Relaxed structures from a DFT study of Sn on Ga's site at the threading mixed (a+c) dislocation in GaN (P63mc)

They can include metastable forms and reference structures, such as a clean host or a free molecule. Learned potentials proposed many of the starting structures, and made any amorphous part.

The defect in the dipole's cell (Ga335N336Sn, charge +1), relaxed in r2SCAN:
672
Lattice="19.2073 -19.3712 2.4399 18.9034 19.3712 -3.2153 0 0 10.3674" pbc="T T T"
N 16.954 11.995 -1.865
N 21.707 9.215 -1.777
N 20.169 11.985 -1.759
N 23.336 11.996 -1.797
N 15.481 14.843 -1.804
N 18.73 14.768 -1.657
N 21.923 14.762 -1.639
Ga 28.033 7.456 -1.51
Ga 13.676 10.163 -1.548
Ga 26.445 10.167 -1.376
N 20.634 17.534 -1.432
N 17.457 17.569 -1.438
Ga 16.891 10.117 -1.274
Ga 15.34 12.944 -1.313
Ga 24.903 7.43 -1.202
Ga 23.294 10.162 -1.182
Ga 24.937 12.917 -1.19
Ga 26.604 4.723 -1.123
Ga 18.541 7.35 -1.14
Ga 21.749 7.39 -1.085
Ga 20.111 10.133 -1.149
Ga 18.574 12.897 -1.128
Ga 21.774 12.907 -1.092
Ga 17.161 15.695 -0.996
Ga 20.326 4.613 -0.91
Ga 23.497 4.652 -0.934
Ga 20.364 15.67 -0.939
Ga 25.438 1.918 -0.68
Ga 28.551 2.098 -0.728
Ga 19.093 18.449 -0.711
Ga 35.369 0.967 -0.616
Ga 19.135 1.821 -0.621
Ga 22.29 1.866 -0.626
Ga 32.269 1.225 -0.543
Ga 30.32 -0.517 -0.432
N 32.551 4.758 -0.394
Ga 21.055 -0.93 -0.291
Ga 24.214 -0.891 -0.313
Ga 27.352 -0.811 -0.316
N 7.083 4.643 -0.282
Ga 12.851 0.536 -0.13
Ga 34.177 3.787 -0.113
N 10.356 4.576 -0.113
N 8.863 7.399 -0.062
Ga 26.211 -3.634 0.032
Ga 9.885 0.84 0.028
Ga 3.577 0.919 0.049
Ga 6.737 0.912 0.036
N 31.311 -4.39 0.139
N 10.524 10.211 0.103
N 12.119 7.326 0.222
Ga 16.792 -3.803 0.314
Ga 29.488 -3.565 0.262
Ga 5.449 3.696 0.261
Ga 8.657 3.664 0.329
N 29.546 4.796 0.268
Ga 28.022 -6.379 0.365
N 13.719 4.407 0.405
N 27.974 7.471 0.429
N 13.721 10.181 0.425
Ga 7.212 6.47 0.453
Ga 11.928 3.574 0.557
Ga 10.429 6.413 0.641
N 15.326 7.284 0.592
N 26.402 10.184 0.567
Ga 31.275 -6.295 0.737
N 12.202 -4.773 0.719
Ga 31.178 4.073 0.712
N 24.884 7.42 0.743
N 16.915 10.122 0.691
N 15.375 12.967 0.655
Ga 15.397 -6.589 0.828
N 26.583 4.693 0.818
N 18.561 7.33 0.823
N 20.111 10.135 0.807
N 23.273 10.168 0.767
N 18.572 12.916 0.832
N 24.892 12.947 0.758
N 10.642 -7.439 0.876
N 17.125 4.503 0.928
Ga 29.6 6.613 0.877
N 21.754 7.375 0.869
Ga 12.081 9.205 0.87
N 21.748 12.929 0.861
N 33.482 -1.656 1.015
N 20.356 4.58 1.05
N 23.514 4.623 1.017
Ga 13.672 6.288 1.019
N 17.136 15.725 0.965
N 20.325 15.704 1.018
Ga 28.014 9.28 1.054
Ga 13.696 12.052 1.079
N 7.548 -7.387 1.229
Ga 13.845 -4.063 1.18
N 28.637 2.013 1.204
Ga 15.275 9.172 1.191
N 19.047 18.493 1.242
Ga 12.275 -6.584 1.327
N 9.225 -4.667 1.26
Ga 33.132 -3.542 1.258
N 35.375 1.025 1.339
N 19.166 1.778 1.338
N 22.329 1.833 1.331
N 25.488 1.876 1.275
Ga 26.491 6.541 1.312
Ga 24.872 9.255 1.337
N 32.262 1.328 1.374
N 16.011 1.634 1.351
Ga 28.172 3.846 1.42
Ga 16.948 6.398 1.405
Ga 18.507 9.198 1.404
Ga 16.935 11.977 1.352
Ga 23.338 11.995 1.436
Ga 15.46 14.79 1.407
Ga 10.69 -9.238 1.493
N 6.159 -4.607 1.489
N 30.296 -0.513 1.485
Ga 20.183 6.45 1.549
Ga 23.361 6.483 1.52
Ga 21.712 9.227 1.453
Ga 20.157 11.976 1.467
N 11.202 -1.987 1.558
N 24.244 -0.925 1.642
N 27.372 -0.852 1.631
Ga 15.6 3.507 1.585
Ga 18.709 14.741 1.564
Ga 21.905 14.746 1.59
N 8.059 -1.85 1.678
N 14.763 -1.371 1.701
N 17.904 -1.062 1.722
N 21.082 -0.968 1.666
Ga 18.803 3.65 1.745
Ga 25.12 3.736 1.687
Ga 9.162 -6.503 1.772
Ga 10.83 -3.824 1.843
N 4.898 -1.832 1.755
Ga 35.153 -0.861 1.752
N 12.834 0.567 1.8
Ga 21.986 3.698 1.772
N 34.145 3.87 1.816
Ga 17.441 17.528 1.785
Ga 20.609 17.51 1.795
N 23.034 -3.713 1.948
Ga 32.119 -0.595 1.916
N 19.875 -3.754 2.02
N 26.241 -3.672 1.994
N 3.601 0.942 2.004
N 6.761 0.939 1.99
N 9.9 0.882 1.979
Ga 27.134 1.028 2.003
N 23.073 -14.723 2.122
Ga 7.766 -3.708 2.127
Ga 17.667 0.826 2.104
Ga 20.8 0.907 2.081
Ga 23.957 0.948 2.053
Ga 30.374 1.497 2.064
Ga 33.885 2.015 2.141
N 19.904 -14.721 2.191
N 21.624 -6.489 2.189
N 24.818 -6.458 2.175
Ga 4.631 -3.691 2.249
N 29.505 -3.548 2.203
Ga 14.655 0.573 2.247
N 5.473 3.721 2.219
N 21.632 -11.98 2.268
N 24.83 -11.967 2.252
N 23.27 -9.224 2.261
N 26.489 -9.194 2.322
N 28.059 -6.395 2.33
N 16.771 -3.887 2.251
N 8.688 3.7 2.292
N 16.784 -14.658 2.383
N 18.474 -11.97 2.428
N 20.093 -9.249 2.357
N 18.472 -6.543 2.369
Ga 19.554 -1.888 2.44
Ga 22.713 -1.843 2.388
Ga 25.875 -1.794 2.39
Ga 29.04 -1.665 2.377
Ga 12.878 -1.401 2.401
Ga 9.707 -1.004 2.38
Ga 6.524 -0.931 2.446
N 7.235 6.49 2.413
Ga 19.625 -18.454 2.527
Ga 16.391 -2.04 2.53
Ga 3.353 -0.924 2.486
N 11.962 3.596 2.516
N 31.059 3.754 2.531
N 16.933 -9.263 2.614
N 10.464 6.432 2.607
Ga 21.483 -15.683 2.723
N 15.328 -11.947 2.745
N 31.343 -6.29 2.714
Ga 21.491 -4.625 2.69
Ga 24.667 -4.585 2.672
Ga 11.566 1.699 2.712
Ga 2.058 1.848 2.732
Ga 8.389 1.818 2.722
Ga 5.22 1.851 2.709
Ga 18.346 -15.675 2.839
Ga 23.238 -7.372 2.845
N 15.338 -6.565 2.766
Ga 27.925 -4.496 2.804
N 29.54 6.548 2.815
N 12.116 9.199 2.842
Ga 20.066 -12.917 2.94
Ga 23.227 -12.906 2.852
Ga 21.698 -10.153 2.937
Ga 24.876 -10.124 2.912
Ga 20.089 -7.412 2.949
Ga 26.443 -7.326 2.904
Ga 18.388 -4.687 2.855
Ga 7.104 4.615 2.94
Ga 32.676 4.686 2.856
Ga 28.085 -10.112 3.038
N 13.784 -9.245 3.004
N 13.727 -3.785 2.998
N 13.733 6.298 2.997
N 27.966 9.248 2.995
Ga 18.553 -10.163 3.114
Ga 29.678 -7.272 3.146
Ga 10.362 4.532 3.1
N 13.717 12.067 3.052
Ga 16.942 -12.884 3.174
N 12.199 -11.9 3.192
Ga 16.967 -7.444 3.23
N 33.123 -3.533 3.214
Ga 8.852 7.381 3.154
N 15.305 9.172 3.163
N 12.213 -6.531 3.267
Ga 15.317 -4.725 3.324
N 26.439 6.495 3.255
N 24.846 9.236 3.284
Ga 10.489 10.194 3.315
N 16.955 11.992 3.319
Ga 15.411 -10.147 3.44
N 10.634 -9.21 3.434
Ga 31.372 -4.433 3.377
N 28.083 3.759 3.355
N 16.974 6.378 3.37
Ga 12.079 7.298 3.431
N 18.522 9.194 3.365
N 21.707 9.215 3.406
N 20.17 11.983 3.425
N 23.336 11.996 3.386
N 15.485 14.836 3.378
N 15.536 3.518 3.523
Ga 29.682 4.762 3.496
N 20.174 6.426 3.506
N 23.331 6.449 3.47
N 18.732 14.765 3.526
N 21.924 14.762 3.545
Ga 13.824 -12.809 3.582
N 25.059 3.682 3.634
Ga 13.755 4.417 3.641
Ga 13.676 10.162 3.636
Ga 13.838 -7.446 3.663
N 9.103 -6.465 3.716
N 35.112 -0.818 3.704
N 18.762 3.619 3.704
N 21.939 3.654 3.726
Ga 28.031 7.459 3.671
N 17.465 17.563 3.744
N 10.735 -3.742 3.778
N 32.09 -0.576 3.849
Ga 15.292 7.289 3.803
Ga 26.444 10.169 3.807
N 20.637 17.533 3.751
Ga 12.264 -10.106 3.862
Ga 16.892 10.115 3.91
Ga 15.341 12.939 3.871
Ga 12.349 -4.729 3.964
N 20.749 0.858 4.034
N 23.901 0.896 4.009
N 27.078 0.978 3.96
N 30.306 1.379 4.021
Ga 18.541 7.35 4.043
Ga 24.9 7.433 3.98
Ga 20.111 10.133 4.034
Ga 23.293 10.163 4.001
Ga 24.936 12.918 3.993
Ga 10.707 -7.415 4.12
N 7.7 -3.66 4.073
N 17.62 0.785 4.053
N 33.868 2.095 4.086
Ga 17.077 4.554 4.141
Ga 26.595 4.732 4.057
Ga 21.748 7.39 4.098
Ga 18.575 12.895 4.056
Ga 21.774 12.907 4.092
N 4.579 -3.652 4.201
Ga 33.479 -1.744 4.23
N 14.618 0.545 4.179
Ga 23.495 4.651 4.249
Ga 17.162 15.69 4.187
Ga 20.365 15.669 4.245
N 22.667 -1.892 4.343
N 25.835 -1.844 4.346
N 28.977 -1.744 4.335
N 12.825 -1.33 4.337
N 9.648 -0.953 4.34
Ga 20.325 4.613 4.273
N 19.505 -1.942 4.394
N 3.3 -0.882 4.44
N 6.465 -0.884 4.402
Ga 28.57 2.105 4.365
N 19.642 -18.422 4.482
Ga 7.573 -7.383 4.47
Ga 9.254 -4.691 4.503
N 16.39 -2.118 4.481
Ga 25.444 1.918 4.497
Ga 19.097 18.447 4.472
N 21.444 -4.664 4.642
N 24.644 -4.617 4.631
Ga 35.366 0.968 4.562
Ga 32.249 1.245 4.561
Ga 15.985 1.709 4.573
Ga 19.136 1.821 4.562
Ga 22.291 1.866 4.557
N 21.498 -15.66 4.676
Ga 6.153 -4.622 4.725
Ga 30.32 -0.509 4.703
N 11.503 1.782 4.67
N 2.006 1.889 4.685
N 5.174 1.892 4.663
N 8.349 1.866 4.678
N 18.347 -15.642 4.788
N 23.235 -12.89 4.806
N 23.22 -7.386 4.8
N 18.314 -4.744 4.8
N 27.921 -4.543 4.774
Ga 11.15 -2.073 4.791
N 32.598 4.807 4.79
N 20.057 -12.901 4.889
N 21.684 -10.15 4.887
N 24.882 -10.12 4.87
N 20.046 -7.431 4.896
N 26.449 -7.34 4.868
Ga 8.028 -1.883 4.904
Ga 14.735 -1.287 4.938
Ga 17.882 -1 4.944
Ga 21.055 -0.929 4.892
Ga 24.215 -0.89 4.87
Ga 27.355 -0.805 4.864
N 7.083 4.643 4.902
N 28.11 -10.11 5.004
Ga 4.871 -1.855 4.983
N 16.911 -12.861 5.115
N 18.518 -10.162 5.059
N 29.715 -7.285 5.12
Ga 12.851 0.535 5.054
Ga 34.186 3.786 5.068
N 10.356 4.576 5.071
N 8.863 7.399 5.122
Ga 18.116 -17.506 5.247
N 16.9 -7.473 5.172
Ga 23.009 -3.68 5.175
Ga 26.211 -3.634 5.215
Ga 9.885 0.84 5.211
Ga 3.578 0.918 5.232
Ga 6.738 0.912 5.22
N 15.202 -4.815 5.261
N 31.312 -4.391 5.321
Ga 19.861 -3.713 5.253
N 10.524 10.212 5.286
Ga 19.962 -14.754 5.425
Ga 23.112 -14.75 5.351
N 15.356 -10.162 5.38
Ga 21.623 -6.463 5.421
Ga 24.8 -6.432 5.401
Ga 29.486 -3.559 5.44
Ga 5.45 3.696 5.445
N 29.527 4.828 5.442
N 12.119 7.326 5.405
N 13.76 -12.847 5.522
Ga 21.665 -11.99 5.501
Ga 24.842 -11.976 5.478
Ga 23.277 -9.215 5.491
Ga 26.475 -9.191 5.544
Ga 28.022 -6.379 5.548
Ga 16.792 -3.802 5.497
Ga 8.658 3.664 5.513
Ga 16.867 -14.704 5.625
Ga 20.121 -9.238 5.594
N 13.765 -7.48 5.603
Ga 18.495 -6.512 5.61
N 13.72 4.407 5.589
Ga 7.213 6.47 5.637
N 27.967 7.483 5.612
N 13.721 10.181 5.609
Ga 18.531 -11.985 5.668
Ga 11.928 3.574 5.741
N 12.202 -10.136 5.801
Ga 31.191 4.189 5.836
Ga 10.429 6.413 5.824
N 15.326 7.284 5.776
N 26.399 10.189 5.751
N 15.374 12.968 5.839
Ga 16.985 -9.267 5.854
Ga 31.274 -6.295 5.919
N 12.203 -4.772 5.902
N 24.878 7.427 5.926
N 16.914 10.123 5.875
N 24.891 12.949 5.942
Ga 15.402 -11.972 5.982
Ga 15.398 -6.588 6.011
N 26.562 4.71 5.999
N 18.56 7.331 6.007
N 20.11 10.136 5.991
N 23.271 10.171 5.951
N 18.571 12.917 6.016
N 21.747 12.93 6.045
N 10.641 -7.436 6.06
N 17.123 4.504 6.111
Ga 29.594 6.639 6.06
N 21.751 7.377 6.052
Ga 12.08 9.205 6.053
N 17.135 15.725 6.148
Ga 13.844 -9.267 6.247
N 33.499 -1.678 6.194
N 20.354 4.581 6.233
N 23.508 4.626 6.2
Ga 13.671 6.288 6.203
Ga 28.011 9.289 6.239
N 20.324 15.704 6.201
N 28.564 2.045 6.32
Ga 13.696 12.052 6.263
Ga 12.272 -11.927 6.434
N 7.548 -7.385 6.412
N 9.225 -4.666 6.443
Ga 13.845 -4.062 6.363
Ga 33.132 -3.559 6.437
Ga 15.275 9.173 6.375
N 19.044 18.493 6.426
Ga 12.275 -6.582 6.51
N 35.398 1.013 6.52
N 32.347 1.278 6.51
N 16.01 1.634 6.535
N 19.165 1.778 6.521
N 22.324 1.834 6.514
N 25.475 1.882 6.457
Ga 26.483 6.554 6.498
Ga 24.87 9.259 6.522
Ga 16.935 11.979 6.536
N 30.311 -0.521 6.645
Ga 28.152 3.883 6.586
Ga 16.947 6.398 6.588
Ga 18.506 9.199 6.588
Ga 21.71 9.228 6.637
Ga 23.337 11.996 6.62
Ga 15.458 14.794 6.592
Ga 10.689 -9.235 6.675
N 6.159 -4.607 6.673
N 11.202 -1.986 6.741
Ga 20.181 6.451 6.733
Ga 23.358 6.485 6.704
Ga 20.156 11.977 6.651
Ga 18.708 14.742 6.748
N 21.083 -0.967 6.849
N 24.245 -0.922 6.825
N 27.375 -0.837 6.816
Ga 15.599 3.507 6.768
Ga 21.904 14.747 6.774
N 8.06 -1.85 6.861
N 4.899 -1.833 6.939
N 14.764 -1.37 6.884
N 17.904 -1.061 6.906
Ga 35.164 -0.87 6.935
Ga 18.801 3.65 6.929
Ga 25.11 3.741 6.872
Ga 9.162 -6.502 6.956
Ga 10.83 -3.823 7.026
N 12.834 0.567 6.984
Ga 21.982 3.699 6.956
N 34.148 3.852 7.002
Ga 17.438 17.528 6.97
Ga 20.608 17.511 6.979
N 23.035 -3.712 7.132
Ga 32.145 -0.633 7.084
N 18.061 -17.457 7.199
N 19.876 -3.753 7.204
N 26.242 -3.668 7.176
N 3.604 0.942 7.187
N 6.763 0.939 7.174
N 9.9 0.882 7.163
Ga 23.948 0.95 7.237
Ga 27.101 1.038 7.191
Sn 30.401 1.601 7.233
N 23.075 -14.723 7.305
Ga 7.766 -3.708 7.311
Ga 17.666 0.826 7.287
Ga 20.797 0.907 7.265
Ga 33.927 1.997 7.331
N 19.907 -14.72 7.374
N 24.831 -11.966 7.435
N 23.271 -9.224 7.445
N 21.625 -6.488 7.373
N 24.819 -6.456 7.358
N 16.772 -3.886 7.434
Ga 4.632 -3.691 7.433
N 29.502 -3.538 7.38
Ga 14.654 0.573 7.43
N 5.474 3.721 7.403
N 21.633 -11.979 7.452
N 20.095 -9.247 7.54
N 26.489 -9.193 7.506
N 28.06 -6.391 7.514
N 8.688 3.7 7.476
N 16.791 -14.656 7.569
N 18.479 -11.968 7.612
N 18.475 -6.54 7.553
Ga 19.554 -1.887 7.623
Ga 22.714 -1.842 7.572
Ga 25.876 -1.791 7.572
Ga 29.037 -1.66 7.563
Ga 12.878 -1.401 7.585
Ga 9.707 -1.003 7.564
Ga 6.524 -0.93 7.63
N 31.044 3.737 7.646
N 7.235 6.49 7.597
Ga 19.625 -18.454 7.709
Ga 16.391 -2.039 7.714
Ga 3.354 -0.924 7.67
N 11.962 3.597 7.699
N 16.939 -9.256 7.797
N 10.464 6.432 7.791
Ga 21.485 -15.683 7.906
N 15.344 -11.929 7.926
N 15.34 -6.563 7.949
N 31.343 -6.289 7.897
Ga 21.492 -4.624 7.874
Ga 24.668 -4.583 7.855
Ga 11.566 1.699 7.896
Ga 2.063 1.847 7.916
Ga 8.39 1.818 7.906
Ga 5.222 1.851 7.892
Ga 18.35 -15.675 8.021
Ga 23.228 -12.906 8.035
Ga 23.239 -7.371 8.028
Ga 18.389 -4.686 8.039
Ga 27.926 -4.492 7.986
Ga 32.685 4.655 8.045
N 29.543 6.534 7.999
N 12.116 9.2 8.026
Ga 20.069 -12.917 8.123
Ga 21.7 -10.152 8.12
Ga 24.877 -10.124 8.096
Ga 20.09 -7.41 8.132
Ga 26.444 -7.324 8.087
Ga 7.104 4.615 8.124
Ga 28.085 -10.112 8.222
N 13.787 -9.24 8.188
N 13.727 -3.783 8.181
N 13.733 6.298 8.181
N 27.967 9.243 8.179
N 13.717 12.068 8.236
Ga 18.556 -10.161 8.298
Ga 29.678 -7.272 8.33
Ga 10.362 4.532 8.284
Ga 8.852 7.381 8.338
N 15.305 9.172 8.347
Ga 16.947 -12.881 8.356
N 12.205 -11.892 8.378
Ga 16.97 -7.439 8.414
N 12.213 -6.529 8.45
N 33.119 -3.53 8.396
N 26.442 6.49 8.441
Ga 15.318 -4.723 8.507
N 28.092 3.739 8.531
N 18.521 9.195 8.549
N 24.848 9.234 8.468
Ga 10.489 10.195 8.498
Ga 15.418 -10.135 8.624
N 10.634 -9.206 8.617
Ga 31.376 -4.435 8.565
N 16.974 6.379 8.554
Ga 12.079 7.299 8.615
N 15.536 3.518 8.706
Ga 29.674 4.758 8.702
N 20.175 6.426 8.69
N 23.332 6.449 8.654
Ga 13.846 -12.774 8.769
Ga 13.84 -7.442 8.847
N 25.062 3.683 8.818
Ga 13.755 4.417 8.824
N 9.102 -6.463 8.899
N 35.107 -0.818 8.887
N 18.762 3.619 8.887
N 21.94 3.655 8.91
Ga 12.266 -10.097 9.045
N 10.735 -3.741 8.962
N 32.077 -0.566 9.027
Ga 15.292 7.289 8.987
Ga 12.35 -4.727 9.148
N 27.08 0.982 9.15
N 17.62 0.784 9.237
N 20.749 0.858 9.218
N 23.9 0.896 9.192
Ga 10.707 -7.412 9.304
N 7.699 -3.659 9.257
N 30.305 1.398 9.28
N 33.862 2.085 9.275
Ga 17.077 4.554 9.324
N 4.578 -3.651 9.384
Ga 33.47 -1.736 9.42
N 14.617 0.545 9.363
N 22.666 -1.893 9.526
N 25.833 -1.844 9.527
N 28.977 -1.735 9.514
N 12.825 -1.33 9.521
N 9.647 -0.952 9.523
N 19.504 -1.943 9.578
N 3.298 -0.882 9.624
N 6.464 -0.884 9.586
N 19.65 -18.425 9.664
Ga 7.572 -7.38 9.654
Ga 9.253 -4.689 9.687
N 16.389 -2.118 9.664
N 21.444 -4.665 9.826
N 24.644 -4.617 9.815
Ga 15.985 1.709 9.757
N 5.173 1.892 9.847
N 21.5 -15.66 9.86
Ga 6.152 -4.62 9.909
N 11.503 1.782 9.854
N 2.005 1.889 9.869
N 8.348 1.867 9.862
N 18.349 -15.645 9.971
N 23.235 -12.889 9.99
N 23.22 -7.386 9.983
N 18.313 -4.745 9.984
N 27.922 -4.541 9.957
Ga 11.149 -2.073 9.975
N 20.056 -12.902 10.073
N 21.683 -10.151 10.071
N 24.882 -10.12 10.053
N 20.044 -7.432 10.08
N 26.449 -7.339 10.051
Ga 8.028 -1.883 10.088
Ga 14.735 -1.287 10.122
Ga 17.882 -1 10.128
N 18.516 -10.164 10.243
N 28.11 -10.11 10.188
Ga 4.87 -1.854 10.167
N 16.907 -12.866 10.298
N 29.716 -7.285 10.303
Ga 18.129 -17.509 10.43
N 16.898 -7.477 10.357
N 15.201 -4.816 10.445
Ga 19.86 -3.715 10.437
Ga 23.008 -3.68 10.359
Ga 23.113 -14.75 10.535
Ga 19.963 -14.754 10.609
N 15.352 -10.172 10.566
Ga 21.623 -6.464 10.605
Ga 24.8 -6.432 10.584
N 13.751 -12.874 10.71
Ga 21.664 -11.99 10.685
Ga 24.841 -11.976 10.661
Ga 23.277 -9.215 10.674
Ga 26.475 -9.191 10.728
Ga 16.87 -14.707 10.808
Ga 20.12 -9.24 10.777
N 13.764 -7.484 10.787
Ga 18.494 -6.514 10.794
Ga 18.528 -11.987 10.851
N 12.201 -10.143 10.984
Ga 16.982 -9.272 11.04
Ga 15.397 -11.983 11.171
Ga 13.842 -9.271 11.432
Ga 12.271 -11.933 11.621
N 18.06 -17.457 12.383
